Relaxed structures: I4/mcm W5Si3(110) on P-3m1 HfSe2(0001)

3 cells of W5Si3(110) on 8 of HfSe2(0001), with [1-1-3] along [5-4-10]; the film is strained by +1.7% and −4.2% in the plane and +1.4% along its normal. The learned potential PET-MAD placed the film on the substrate, for up to three pairs of terminations. DFT then relaxed up to 6 Å on each side of the interface, with the rest of the substrate held and the rest of the film rigid, and the same atoms of each slab alone.

The interface (32 Hf, 64 Se, 36 Si and 60 W atoms), relaxed in r2SCAN+rVV10:
192
Lattice="-1.8774 9.7552 0 -9.3869 -3.2517 0 0 0 50.4" pbc="T T F"
Se -7.512 -2.169 6.744
Se -9.389 1.083 6.744
Se -5.635 1.083 6.744
Se -1.88 1.083 6.744
Se -7.512 4.334 6.744
Se -3.757 4.334 6.744
Se -5.635 7.586 6.744
Se -1.88 7.586 6.744
Hf -7.514 -0.006 8.298
Hf -3.759 -0.006 8.298
Hf -9.391 3.245 8.298
Hf -5.636 3.245 8.298
Hf -1.881 3.245 8.298
Hf -7.514 6.497 8.298
Hf -3.759 6.497 8.298
Hf -1.881 9.749 8.298
Se -9.389 -1.082 9.849
Se -5.634 -1.082 9.849
Se -7.511 2.17 9.849
Se -3.756 2.17 9.849
Se -9.388 5.422 9.849
Se -5.634 5.422 9.849
Se -1.879 5.422 9.849
Se -3.756 8.673 9.849
Se -7.51 -2.168 12.956
Se -9.387 1.084 12.956
Se -5.632 1.084 12.956
Se -1.877 1.084 12.956
Se -7.51 4.336 12.956
Se -3.755 4.336 12.956
Se -5.632 7.587 12.956
Se -1.877 7.587 12.956
Hf -7.509 0 14.511
Hf -3.755 0 14.511
Hf 0 0 14.511
Hf -9.387 3.252 14.511
Hf -5.632 3.252 14.511
Hf -1.877 3.252 14.511
Hf -7.51 6.504 14.511
Hf -3.755 6.504 14.511
Se -9.387 -1.084 16.066
Se -5.632 -1.084 16.066
Se -7.509 2.168 16.066
Se -3.755 2.168 16.066
Se -9.387 5.42 16.066
Se -5.632 5.42 16.066
Se -1.877 5.42 16.066
Se -3.755 8.671 16.066
Se -7.51 -2.168 19.146
Se -9.387 1.084 19.146
Se -5.632 1.084 19.146
Se -1.877 1.084 19.146
Se -7.51 4.336 19.146
Se -3.755 4.336 19.146
Se -5.632 7.587 19.146
Se -1.877 7.587 19.146
Hf -7.509 0 20.701
Hf -3.755 0 20.701
Hf 0 0 20.701
Hf -9.387 3.252 20.701
Hf -5.632 3.252 20.701
Hf -1.877 3.252 20.701
Hf -7.51 6.504 20.701
Hf -3.755 6.504 20.701
Se -9.387 -1.084 22.256
Se -5.632 -1.084 22.256
Se -7.509 2.168 22.256
Se -3.755 2.168 22.256
Se -9.387 5.42 22.256
Se -5.632 5.42 22.256
Se -1.877 5.42 22.256
Se -3.755 8.671 22.256
Se -9.372 1.055 25.197
Se -7.477 -2.219 25.346
Se -1.908 1.033 25.285
Se -7.498 4.33 25.349
Se -3.85 4.344 25.302
Se -1.931 7.591 25.286
Se -5.614 1.063 25.367
Se -5.668 7.589 25.443
Hf -1.887 3.27 26.729
Hf -7.575 -0.007 26.832
Hf -0.018 0.018 26.836
Hf -9.438 3.194 26.77
Hf -3.742 0.048 26.92
Hf -5.674 3.2 26.902
Hf -7.555 6.446 26.928
Hf -3.73 6.476 26.87
Se -9.449 -1.053 28.372
Se -1.87 5.373 28.359
Se -5.624 -1.094 28.492
Se -7.628 2.09 28.458
Se -3.67 2.271 28.493
Se -9.46 5.278 28.49
Se -5.666 5.372 28.515
Se -3.73 8.721 28.511
Si -8.179 -2.304 30.969
Si -5.697 1.987 30.979
Si -3.178 6.324 30.97
W -5.806 -0.817 31.075
W -8.087 0.583 31.072
W -3.325 3.405 31.07
W -10.113 4.662 31.07
W -5.551 4.856 31.075
W -3.128 9.101 31.071
W -0.836 2.085 31.85
W -1.147 5.154 31.842
W -3.665 0.8 31.898
W -7.705 3.215 31.879
W -8.024 6.272 31.901
W -5.233 7.503 31.892
W -7.573 -1.258 33.338
W -6.329 0.941 33.346
W -5.037 3.059 33.343
W -3.812 5.272 33.348
W -10.656 6.33 33.328
W -2.59 7.424 33.344
Si -5.04 -1.24 33.378
Si -1.903 -0.083 33.37
Si -8.873 0.907 33.354
Si -2.484 3.133 33.351
Si -9.469 4.069 33.364
Si -6.348 5.217 33.373
W -3.704 0.848 34.703
W -0.786 2.058 34.707
W -7.665 3.152 34.707
W -1.206 5.197 34.712
W -8.075 6.279 34.698
W -5.17 7.481 34.701
Si -8.191 -2.338 35.637
Si -5.686 2.001 35.645
Si -3.183 6.341 35.645
W -5.809 -0.822 35.748
W -8.078 0.494 35.733
W -3.298 3.503 35.731
W -10.176 4.607 35.738
W -5.565 4.826 35.748
W -3.067 9.158 35.744
Si -3.495 -0.708 36.763
Si -2.246 1.46 36.767
Si -9.13 2.544 36.767
Si -0.992 3.628 36.763
Si -7.876 4.711 36.763
Si -6.627 6.88 36.767
W -9.321 -1.681 37.798
W -4.557 1.348 37.798
W -6.818 2.655 37.798
W -2.054 5.684 37.798
W -8.937 6.768 37.798
W -4.314 6.991 37.798
Si -6.939 -0.167 37.904
Si -4.436 4.169 37.904
Si -1.933 8.504 37.904
W -4.943 -1.318 38.802
W -2.051 -0.097 38.803
W -8.935 0.987 38.803
W -2.439 3.018 38.802
W -9.323 4.102 38.802
W -6.432 5.322 38.803
W -7.565 -1.247 40.174
W -6.316 0.91 40.176
Si -3.783 0.901 40.205
Si -0.713 2.011 40.203
Si -7.597 3.095 40.203
W -5.062 3.089 40.174
W -3.813 5.246 40.176
Si -1.28 5.236 40.205
W -10.696 6.33 40.176
Si -8.163 6.32 40.205
Si -5.094 7.431 40.203
W -2.558 7.424 40.174
W -4.978 -1.3 41.605
W -2.018 -0.121 41.599
W -8.902 0.963 41.599
W -2.475 3.036 41.605
W -9.359 4.12 41.605
W -6.399 5.298 41.599
W -9.339 -1.676 42.55
W -6.836 2.66 42.55
W -4.333 6.995 42.55
Si -6.944 -0.176 42.644
W -4.54 1.334 42.556
Si -4.441 4.16 42.644
W -2.037 5.669 42.556
W -8.92 6.753 42.556
Si -1.937 8.496 42.644
Si -3.494 -0.714 43.692
Si -2.247 1.456 43.689
Si -9.131 2.54 43.689
Si -0.991 3.621 43.692
Si -7.874 4.705 43.692
Si -6.628 6.876 43.689

The strained slab of I4/mcm W5Si3(110) alone (36 Si and 60 W atoms), relaxed in r2SCAN+rVV10:
96
Lattice="-1.8774 9.7552 0 -9.3869 -3.2517 0 0 0 25.92" pbc="T T F"
Si -8.2 -2.347 6.516
Si -5.697 1.989 6.516
Si -3.194 6.325 6.516
W -5.82 -0.83 6.811
W -8.077 0.473 6.811
W -3.317 3.506 6.811
W -10.201 4.59 6.811
W -5.574 4.809 6.811
W -3.071 9.144 6.811
W -3.659 0.813 7.552
W -0.851 2.082 7.552
W -7.734 3.166 7.552
W -1.156 5.149 7.552
W -8.04 6.232 7.552
W -5.231 7.501 7.552
W -7.584 -1.279 9.002
W -6.314 0.921 9.002
W -5.08 3.057 9.002
W -3.81 5.257 9.002
W -10.694 6.341 9.002
W -2.577 7.393 9.002
Si -5.036 -1.282 9.054
Si -1.977 -0.159 9.054
Si -8.861 0.925 9.054
Si -2.533 3.053 9.054
Si -9.417 4.137 9.054
Si -6.358 5.26 9.054
W -3.72 0.848 10.39
W -0.79 2.046 10.39
W -7.674 3.13 10.39
W -1.217 5.184 10.39
W -8.101 6.268 10.39
W -5.171 7.465 10.39
Si -8.2 -2.346 11.318
Si -5.697 1.989 11.318
Si -3.194 6.325 11.318
W -5.811 -0.835 11.411
W -8.086 0.479 11.411
W -3.308 3.5 11.411
W -10.192 4.584 11.411
W -5.582 4.814 11.411
W -3.079 9.15 11.411
Si -3.506 -0.721 12.441
Si -2.256 1.447 12.445
Si -9.14 2.531 12.445
Si -1.002 3.615 12.441
Si -7.886 4.699 12.441
Si -6.637 6.867 12.445
W -9.331 -1.693 13.476
W -4.567 1.335 13.476
W -6.828 2.642 13.476
W -2.064 5.671 13.476
W -8.948 6.755 13.476
W -4.325 6.978 13.476
Si -6.949 -0.179 13.582
Si -4.446 4.156 13.582
Si -1.943 8.492 13.582
W -4.953 -1.33 14.48
W -2.062 -0.11 14.481
W -8.945 0.974 14.481
W -2.45 3.005 14.48
W -9.334 4.089 14.48
W -6.442 5.31 14.481
W -7.575 -1.259 15.852
W -6.326 0.898 15.854
Si -3.793 0.888 15.883
Si -0.723 1.999 15.881
Si -7.607 3.083 15.881
W -5.072 3.076 15.852
W -3.823 5.233 15.854
Si -1.29 5.224 15.883
W -10.707 6.317 15.854
Si -8.174 6.308 15.883
Si -5.104 7.419 15.881
W -2.569 7.412 15.852
W -4.989 -1.313 17.283
W -2.028 -0.134 17.278
W -8.912 0.95 17.278
W -2.486 3.023 17.283
W -9.369 4.107 17.283
W -6.409 5.286 17.278
W -9.35 -1.689 18.228
W -4.55 1.321 18.234
W -6.846 2.647 18.228
W -2.047 5.657 18.234
W -8.931 6.741 18.234
W -4.343 6.983 18.228
Si -6.954 -0.188 18.322
Si -4.451 4.148 18.322
Si -1.948 8.483 18.322
Si -3.504 -0.727 19.37
Si -2.257 1.444 19.367
Si -9.141 2.528 19.367
Si -1.001 3.609 19.37
Si -7.885 4.693 19.37
Si -6.638 6.863 19.367

The interface (32 Hf, 64 Se, 36 Si and 60 W atoms), relaxed in r2SCAN+rVV10:
192
Lattice="-1.8774 9.7552 0 -9.3869 -3.2517 0 0 0 50.4" pbc="T T F"
Se -7.512 -2.169 6.629
Se -9.389 1.083 6.629
Se -5.635 1.083 6.629
Se -1.88 1.083 6.629
Se -7.512 4.334 6.629
Se -3.757 4.334 6.629
Se -5.635 7.586 6.629
Se -1.88 7.586 6.629
Hf -7.514 -0.006 8.183
Hf -3.759 -0.006 8.183
Hf -9.391 3.245 8.183
Hf -5.636 3.245 8.183
Hf -1.881 3.245 8.183
Hf -7.514 6.497 8.183
Hf -3.759 6.497 8.183
Hf -1.881 9.749 8.183
Se -9.389 -1.082 9.734
Se -5.634 -1.082 9.734
Se -7.511 2.17 9.734
Se -3.756 2.17 9.734
Se -9.388 5.422 9.734
Se -5.634 5.422 9.734
Se -1.879 5.422 9.734
Se -3.756 8.673 9.734
Se -7.51 -2.168 12.841
Se -9.387 1.084 12.841
Se -5.632 1.084 12.841
Se -1.877 1.084 12.841
Se -7.51 4.336 12.841
Se -3.755 4.336 12.841
Se -5.632 7.587 12.841
Se -1.877 7.587 12.841
Hf -7.509 0 14.396
Hf -3.755 0 14.396
Hf 0 0 14.396
Hf -9.387 3.252 14.396
Hf -5.632 3.252 14.396
Hf -1.877 3.252 14.396
Hf -7.51 6.504 14.396
Hf -3.755 6.504 14.396
Se -9.387 -1.084 15.951
Se -5.632 -1.084 15.951
Se -7.509 2.168 15.951
Se -3.755 2.168 15.951
Se -9.387 5.42 15.951
Se -5.632 5.42 15.951
Se -1.877 5.42 15.951
Se -3.755 8.671 15.951
Se -7.51 -2.168 19.031
Se -9.387 1.084 19.031
Se -5.632 1.084 19.031
Se -1.877 1.084 19.031
Se -7.51 4.336 19.031
Se -3.755 4.336 19.031
Se -5.632 7.587 19.031
Se -1.877 7.587 19.031
Hf -7.509 0 20.586
Hf -3.755 0 20.586
Hf 0 0 20.586
Hf -9.387 3.252 20.586
Hf -5.632 3.252 20.586
Hf -1.877 3.252 20.586
Hf -7.51 6.504 20.586
Hf -3.755 6.504 20.586
Se -9.387 -1.084 22.141
Se -5.632 -1.084 22.141
Se -7.509 2.168 22.141
Se -3.755 2.168 22.141
Se -9.387 5.42 22.141
Se -5.632 5.42 22.141
Se -1.877 5.42 22.141
Se -3.755 8.671 22.141
Se -1.875 7.58 25.014
Se -7.46 4.236 25.146
Se -1.992 1.081 25.217
Se -3.79 4.196 25.182
Se -5.677 7.587 25.163
Se -7.548 -1.999 25.288
Se -9.269 0.922 25.38
Se -5.756 0.952 25.492
Hf -9.443 3.221 26.601
Hf -7.619 6.472 26.567
Hf -3.691 6.46 26.56
Hf -1.904 9.728 26.585
Hf -3.759 -0.082 26.818
Hf -5.652 3.206 26.78
Hf -1.873 3.257 26.785
Hf -7.53 -0.014 27.362
Se -9.43 5.393 28.136
Se -5.548 5.437 28.227
Se -1.9 5.476 28.247
Se -3.695 8.54 28.205
Se -5.484 -1.448 28.469
Se -9.62 -1.288 28.477
Se -3.768 2.115 28.452
Se -7.668 2.485 28.482
Si -7.106 0.239 30.116
Si -4.561 4.62 30.307
Si -2.044 8.886 30.267
W -3.544 2.521 31.143
W -5.95 -1.775 31.209
Si -3.539 -0.277 31.178
W -1.081 1.261 31.234
W -8.04 2.373 31.209
Si -1.047 4.121 31.154
Si -7.95 5.184 31.152
W -10.395 3.665 31.336
W -5.533 6.668 31.37
W -5.552 0.951 32.043
W -8.491 -0.411 32.117
W -9.896 6.423 32.138
W -6.033 3.896 32.153
W -3.027 5.285 32.159
W -3.494 8.237 32.188
W -2.964 0.799 33.537
W -1.69 2.974 33.512
W -8.587 4.068 33.549
W -4.203 -1.351 33.564
Si -6.707 -1.317 33.564
Si -0.452 0.75 33.586
Si -7.315 1.844 33.557
W -9.824 1.86 33.569
Si -4.208 2.996 33.557
W -7.34 6.213 33.558
Si -4.815 6.166 33.629
Si -1.728 7.31 33.624
W -8.466 -0.334 34.94
W -5.557 0.862 34.928
W -5.977 3.981 34.949
W -9.938 6.291 34.945
W -3.054 5.181 34.956
W -3.471 8.346 34.964
Si -3.576 -0.258 35.864
Si -1.08 4.029 35.858
Si -7.955 5.144 35.863
W -5.956 -1.79 35.966
W -1.193 1.24 35.964
W -8.076 2.324 35.964
W -3.453 2.546 35.966
W -10.337 3.63 35.966
W -5.573 6.66 35.964
Si -8.268 -1.902 36.993
Si -7.019 0.266 36.997
Si -5.765 2.434 36.993
Si -4.516 4.602 36.997
Si -3.262 6.769 36.993
Si -2.013 8.937 36.997
W -9.33 0.154 38.028
W -4.707 0.377 38.028
W -6.827 4.49 38.028
W -2.204 4.713 38.028
W -9.088 5.797 38.028
W -4.324 8.825 38.028
Si -2.325 1.891 38.134
Si -9.209 2.975 38.134
Si -6.706 7.311 38.134
W -6.822 -1.296 39.037
W -0.331 0.745 39.037
W -7.215 1.828 39.037
W -4.319 3.039 39.037
W -4.712 6.164 39.037
W -1.815 7.375 39.037
W -4.203 -1.374 40.418
Si -8.568 -0.315 40.408
Si -5.471 0.841 40.407
W -2.952 0.82 40.414
W -9.836 1.904 40.414
W -1.699 2.962 40.418
W -8.583 4.045 40.418
Si -6.065 4.02 40.408
Si -2.968 5.176 40.407
W -7.332 6.24 40.414
Si -9.852 6.26 40.407
Si -3.562 8.356 40.408
W -6.772 -1.214 41.847
W -0.383 0.664 41.843
W -7.266 1.748 41.843
W -4.269 3.122 41.847
W -4.763 6.083 41.843
W -1.765 7.457 41.847
W -9.31 0.129 42.718
W -4.729 0.405 42.718
W -6.806 4.465 42.718
W -2.226 4.741 42.718
W -9.109 5.825 42.718
W -4.303 8.8 42.718
Si -2.328 1.884 42.866
Si -9.212 2.968 42.866
Si -6.709 7.304 42.866
Si -8.276 -1.902 43.814
Si -5.772 2.434 43.814
Si -3.269 6.769 43.814

The strained slab of I4/mcm W5Si3(110) alone (36 Si and 60 W atoms), relaxed in r2SCAN+rVV10:
96
Lattice="-1.8774 9.7552 0 -9.3869 -3.2517 0 0 0 26.88" pbc="T T F"
Si -7.034 0.253 6.624
Si -4.531 4.589 6.624
Si -2.028 8.924 6.624
Si -3.593 -0.289 7.535
Si -1.089 4.046 7.535
Si -7.973 5.13 7.535
W -6.009 -1.771 7.738
W -1.176 1.194 7.738
W -8.059 2.278 7.738
W -3.505 2.564 7.738
W -10.389 3.648 7.738
W -5.556 6.613 7.738
W -8.514 -0.464 8.571
W -5.553 0.972 8.571
W -6.011 3.871 8.571
W -3.05 5.307 8.571
W -9.934 6.391 8.571
W -3.508 8.207 8.571
W -4.211 -1.355 9.987
Si -6.731 -1.335 10.038
W -2.974 0.778 9.986
Si -0.455 0.755 10.037
Si -7.339 1.839 10.037
W -9.858 1.862 9.986
Si -4.227 3.002 10.038
W -1.708 2.98 9.987
W -8.591 4.064 9.987
W -7.354 6.197 9.987
Si -4.835 6.175 10.037
Si -1.724 7.337 10.037
W -8.493 -0.35 11.386
W -5.575 0.857 11.387
W -5.989 3.985 11.386
W -3.072 5.192 11.387
W -9.956 6.276 11.387
W -3.486 8.321 11.386
Si -3.592 -0.289 12.301
Si -1.089 4.047 12.301
Si -7.973 5.131 12.301
W -5.973 -1.803 12.409
W -1.21 1.227 12.407
W -8.093 2.311 12.407
W -3.47 2.532 12.409
W -10.354 3.616 12.409
W -5.59 6.646 12.407
Si -8.285 -1.915 13.436
Si -7.036 0.253 13.44
Si -5.782 2.421 13.436
Si -4.533 4.588 13.44
Si -3.279 6.756 13.436
Si -2.029 8.924 13.44
W -9.347 0.141 14.471
W -4.724 0.364 14.471
W -6.843 4.476 14.471
W -2.22 4.7 14.471
W -9.104 5.783 14.471
W -4.34 8.812 14.471
Si -2.342 1.878 14.577
Si -9.226 2.962 14.577
Si -6.723 7.297 14.577
W -6.838 -1.31 15.48
W -0.348 0.731 15.48
W -7.231 1.815 15.48
W -4.335 3.026 15.48
W -4.728 6.151 15.48
W -1.832 7.362 15.48
W -4.219 -1.387 16.861
Si -8.585 -0.329 16.851
Si -5.488 0.828 16.85
W -2.969 0.807 16.857
W -9.852 1.891 16.857
W -1.716 2.948 16.861
W -8.6 4.032 16.861
Si -6.081 4.007 16.851
Si -2.985 5.163 16.85
Si -9.868 6.247 16.85
W -7.349 6.227 16.857
Si -3.578 8.342 16.851
W -6.789 -1.227 18.29
W -0.399 0.65 18.285
W -7.283 1.734 18.285
W -4.285 3.108 18.29
W -4.78 6.07 18.285
W -1.782 7.444 18.29
W -9.326 0.116 19.161
W -4.745 0.392 19.161
W -6.823 4.451 19.161
W -2.242 4.727 19.161
W -9.126 5.811 19.161
W -4.32 8.787 19.161
Si -2.345 1.871 19.309
Si -9.229 2.955 19.309
Si -6.725 7.291 19.309
Si -8.292 -1.915 20.257
Si -5.789 2.42 20.257
Si -3.286 6.756 20.257

The interface (32 Hf, 64 Se, 36 Si and 60 W atoms), relaxed in r2SCAN+rVV10:
192
Lattice="-1.8774 9.7552 0 -9.3869 -3.2517 0 0 0 50.4" pbc="T T F"
Se -7.512 -2.169 6.643
Se -9.389 1.083 6.643
Se -5.635 1.083 6.643
Se -1.88 1.083 6.643
Se -7.512 4.334 6.643
Se -3.757 4.334 6.643
Se -5.635 7.586 6.643
Se -1.88 7.586 6.643
Hf -7.514 -0.006 8.197
Hf -3.759 -0.006 8.197
Hf -9.391 3.245 8.197
Hf -5.636 3.245 8.197
Hf -1.881 3.245 8.197
Hf -7.514 6.497 8.197
Hf -3.759 6.497 8.197
Hf -1.881 9.749 8.197
Se -9.389 -1.082 9.748
Se -5.634 -1.082 9.748
Se -7.511 2.17 9.748
Se -3.756 2.17 9.748
Se -9.388 5.422 9.748
Se -5.634 5.422 9.748
Se -1.879 5.422 9.748
Se -3.756 8.673 9.748
Se -7.51 -2.168 12.855
Se -9.387 1.084 12.855
Se -5.632 1.084 12.855
Se -1.877 1.084 12.855
Se -7.51 4.336 12.855
Se -3.755 4.336 12.855
Se -5.632 7.587 12.855
Se -1.877 7.587 12.855
Hf -7.509 0 14.41
Hf -3.755 0 14.41
Hf 0 0 14.41
Hf -9.387 3.252 14.41
Hf -5.632 3.252 14.41
Hf -1.877 3.252 14.41
Hf -7.51 6.504 14.41
Hf -3.755 6.504 14.41
Se -9.387 -1.084 15.965
Se -5.632 -1.084 15.965
Se -7.509 2.168 15.965
Se -3.755 2.168 15.965
Se -9.387 5.42 15.965
Se -5.632 5.42 15.965
Se -1.877 5.42 15.965
Se -3.755 8.671 15.965
Se -7.51 -2.168 19.045
Se -9.387 1.084 19.045
Se -5.632 1.084 19.045
Se -1.877 1.084 19.045
Se -7.51 4.336 19.045
Se -3.755 4.336 19.045
Se -5.632 7.587 19.045
Se -1.877 7.587 19.045
Hf -7.509 0 20.6
Hf -3.755 0 20.6
Hf 0 0 20.6
Hf -9.387 3.252 20.6
Hf -5.632 3.252 20.6
Hf -1.877 3.252 20.6
Hf -7.51 6.504 20.6
Hf -3.755 6.504 20.6
Se -9.387 -1.084 22.155
Se -5.632 -1.084 22.155
Se -7.509 2.168 22.155
Se -3.755 2.168 22.155
Se -9.387 5.42 22.155
Se -5.632 5.42 22.155
Se -1.877 5.42 22.155
Se -3.755 8.671 22.155
Se -7.508 -2.17 25.137
Se -9.394 1.097 25.198
Se -5.612 1.114 25.169
Se -1.874 1.097 25.209
Se -7.505 4.332 25.214
Se -3.751 4.338 25.184
Se -5.625 7.604 25.203
Se -1.875 7.586 25.175
Hf -7.478 -0.009 26.677
Hf -3.772 0.017 26.739
Hf -9.397 3.271 26.744
Hf -11.235 6.497 26.711
Hf -7.529 6.528 26.723
Hf -3.738 6.49 26.73
Hf -5.601 3.262 26.754
Hf -1.873 3.26 26.754
Se -9.344 -1.077 28.265
Se -5.642 -1.065 28.313
Se -7.507 2.148 28.286
Se -3.746 2.176 28.339
Se -9.391 5.431 28.322
Se -1.876 5.429 28.336
Se -5.662 5.465 28.284
Se -3.751 8.678 28.288
Si -8.856 -0.084 31.04
Si -0.728 0.975 31.049
Si -7.59 2.051 31.012
Si -5.048 6.385 31.046
Si -3.82 8.553 31.012
Si -6.317 4.199 31.057
Si -4.139 1.517 32.017
Si -1.639 5.845 32.013
Si -8.525 6.932 32.026
W -4.237 -1.324 32.135
W -6.55 0.011 32.142
W -8.618 4.098 32.139
W -10.928 5.432 32.145
W -1.74 3.017 32.159
W -4.04 4.344 32.154
W -8.62 -1.677 33.085
W -2.184 0.363 33.109
W -9.054 1.475 33.118
W -6.117 2.632 33.11
W -6.545 5.796 33.086
W -3.594 6.994 33.114
W -6.029 -1.756 34.469
Si -7.301 0.432 34.491
W -4.759 0.443 34.473
W -3.527 2.579 34.476
Si -0.99 2.578 34.493
W -10.408 3.668 34.476
Si -7.867 3.679 34.488
Si -4.793 4.778 34.49
W -2.253 4.782 34.477
W -9.137 5.868 34.469
Si -5.374 7.995 34.487
Si -2.281 9.129 34.491
W -8.636 -1.672 35.879
W -2.152 0.363 35.881
W -9.034 1.452 35.882
W -6.132 2.662 35.879
W -6.53 5.785 35.878
W -3.628 6.998 35.88
Si -4.143 1.512 36.781
Si -1.64 5.848 36.781
Si -8.524 6.932 36.781
W -4.261 -1.307 36.885
W -6.521 -0.001 36.886
W -1.757 3.029 36.885
W -8.641 4.113 36.885
W -4.018 4.335 36.886
W -10.902 5.418 36.886
Si -8.833 -0.113 37.914
Si -0.7 0.971 37.917
Si -7.584 2.055 37.917
Si -6.33 4.223 37.914
Si -5.08 6.391 37.917
Si -3.827 8.558 37.914
W -7.772 -2.17 38.942
W -3.011 0.861 38.943
W -9.895 1.945 38.943
W -5.269 2.165 38.942
W -7.392 6.281 38.943
W -2.766 6.501 38.942
Si -5.393 -0.656 39.04
Si -2.889 3.679 39.04
Si -9.773 4.763 39.04
W -7.38 0.493 39.96
W -0.9 2.533 39.96
W -7.784 3.617 39.96
W -4.877 4.829 39.96
W -5.281 7.953 39.96
W -2.374 9.164 39.96
Si -8.557 -1.726 41.291
Si -2.229 0.409 41.294
Si -9.112 1.493 41.294
Si -6.054 2.61 41.291
Si -6.609 5.828 41.294
Si -3.551 6.946 41.291
W -6.01 -1.722 41.355
W -4.774 0.412 41.359
W -3.507 2.614 41.355
W -10.391 3.698 41.355
W -2.271 4.748 41.359
W -9.155 5.832 41.359
W -7.371 0.484 42.729
W -0.911 2.539 42.728
W -7.795 3.622 42.728
W -4.867 4.82 42.729
W -5.292 7.958 42.728
W -2.364 9.156 42.729
W -7.754 -2.185 43.549
W -3.041 0.876 43.55
W -9.925 1.96 43.55
W -5.251 2.15 43.549
W -7.422 6.296 43.55
W -2.748 6.486 43.549
Si -5.395 -0.662 43.81
Si -2.892 3.673 43.81
Si -9.776 4.757 43.81

The strained slab of I4/mcm W5Si3(110) alone (36 Si and 60 W atoms), relaxed in r2SCAN+rVV10:
96
Lattice="-1.8774 9.7552 0 -9.3869 -3.2517 0 0 0 25.92" pbc="T T F"
Si -8.839 -0.101 6.588
Si -0.702 0.981 6.588
Si -7.586 2.065 6.588
Si -6.336 4.234 6.588
Si -5.082 6.401 6.588
Si -3.832 8.57 6.588
Si -4.145 1.522 7.577
Si -1.642 5.858 7.577
Si -8.526 6.942 7.577
W -4.239 -1.314 7.701
W -6.554 0.024 7.702
W -1.736 3.022 7.701
W -8.62 4.106 7.701
W -4.051 4.359 7.702
W -10.935 5.443 7.702
W -8.616 -1.676 8.673
W -2.176 0.387 8.673
W -9.06 1.471 8.673
W -6.113 2.66 8.673
W -6.557 5.807 8.673
W -3.61 6.995 8.673
W -6.031 -1.745 10.029
W -4.761 0.455 10.028
W -3.528 2.591 10.029
W -10.412 3.675 10.029
W -2.258 4.791 10.028
W -9.142 5.875 10.028
Si -7.297 0.452 10.052
Si -0.993 2.594 10.051
Si -7.877 3.678 10.051
Si -4.794 4.788 10.052
Si -5.374 8.014 10.051
Si -2.29 9.123 10.052
W -8.639 -1.663 11.442
W -2.154 0.375 11.443
W -9.037 1.459 11.443
W -6.136 2.673 11.442
W -6.534 5.795 11.443
W -3.633 7.009 11.442
Si -4.147 1.523 12.34
Si -1.643 5.858 12.34
Si -8.527 6.942 12.34
W -4.264 -1.296 12.445
W -6.525 0.009 12.446
W -1.761 3.039 12.445
W -8.645 4.123 12.445
W -4.022 4.345 12.446
W -10.905 5.429 12.446
Si -8.837 -0.103 13.474
Si -0.704 0.982 13.477
Si -7.587 2.065 13.477
Si -6.334 4.233 13.474
Si -5.084 6.401 13.477
Si -3.83 8.569 13.474
W -7.776 -2.16 14.501
W -3.015 0.871 14.502
W -9.899 1.955 14.502
W -5.273 2.175 14.501
W -7.396 6.291 14.502
W -2.77 6.511 14.501
Si -5.396 -0.646 14.6
Si -2.893 3.69 14.6
Si -9.777 4.774 14.6
W -7.384 0.503 15.52
W -0.904 2.543 15.52
W -7.788 3.627 15.52
W -4.881 4.839 15.52
W -5.285 7.963 15.52
W -2.378 9.175 15.52
Si -8.561 -1.715 16.851
W -6.014 -1.712 16.915
W -4.778 0.423 16.919
Si -2.232 0.419 16.854
Si -9.116 1.503 16.854
Si -6.058 2.62 16.851
W -3.511 2.624 16.915
W -10.395 3.708 16.915
W -2.275 4.758 16.919
W -9.159 5.842 16.919
Si -6.613 5.839 16.854
Si -3.555 6.956 16.851
W -7.374 0.495 18.289
W -0.915 2.549 18.288
W -7.799 3.633 18.288
W -4.871 4.83 18.289
W -5.295 7.968 18.288
W -2.368 9.166 18.289
W -7.758 -2.175 19.109
W -3.045 0.887 19.109
W -9.929 1.97 19.109
W -5.255 2.161 19.109
W -7.426 6.306 19.109
W -2.751 6.496 19.109
Si -5.399 -0.652 19.37
Si -2.896 3.684 19.37
Si -9.78 4.767 19.37
